Relaxed crystal structures

Sr3Cu2Fe2O5S2 (I4/mmm), relaxed in r2SCAN:
{"group": "I4/mmm", "cell": {"a": 3.901, "c": 26.474}, "sites": [["Sr", "2b", 0, 0, 0.5], ["Sr", "4e", 0, 0, 0.3585], ["Fe", "4e", 0, 0, 0.0709], ["O", "8g", 0, 0.5, 0.0811], ["O", "2a", 0, 0, 0], ["Cu", "4d", 0, 0.5, 0.25], ["S", "4e", 0, 0, 0.1972]]}

BaCuFeS3 (Ama2), relaxed in r2SCAN:
{"group": "Ama2", "cell": {"a": 5.274, "b": 11.586, "c": 8.72}, "sites": [["Ba", "4b", 0.25, 0.6916, 0], ["Fe", "4a", 0, 0, 0.1354], ["Cu", "4a", 0, 0, 0.8016], ["S", "4b", 0.25, 0.1058, -0.0151], ["S", "4b", 0.25, 0.8884, 0.2767], ["S", "4b", 0.25, 0.8615, 0.7001]]}

LiCuFe2S4 (Pmn21), relaxed in r2SCAN:
{"group": "Pmn2_1", "cell": {"a": 7.454, "b": 6.519, "c": 6.196}, "sites": [["Li", "2a", 0, 0.1689, 0.495], ["Cu", "2a", 0, 0.8247, -0.001], ["Fe", "4b", 0.2486, 0.3337, -0.0069], ["S", "2a", 0, 0.817, 0.3662], ["S", "2a", 0, 0.1595, 0.8899], ["S", "4b", 0.2608, 0.3474, 0.3547]]}

KCuFe2S4 (I-4m2), relaxed in r2SCAN:
{"group": "I-4m2", "cell": {"a": 3.717, "c": 23.438}, "sites": [["K", "2a", 0, 0, 0], ["Cu", "2c", 0, 0.5, 0.25], ["Fe", "4f", 0, 0.5, 0.8611], ["S", "4e", 0, 0, 0.4152], ["S", "4e", 0, 0, 0.1944]]}

NaCuFe2S4 (I-42m), relaxed in r2SCAN:
{"group": "I-42m", "cell": {"a": 5.392, "c": 11.04}, "sites": [["Cu", "2a", 0, 0, 0], ["Na", "2b", 0, 0, 0.5], ["Fe", "4d", 0, 0.5, 0.25], ["S", "8i", 0.2208, 0.2208, 0.1406]]}
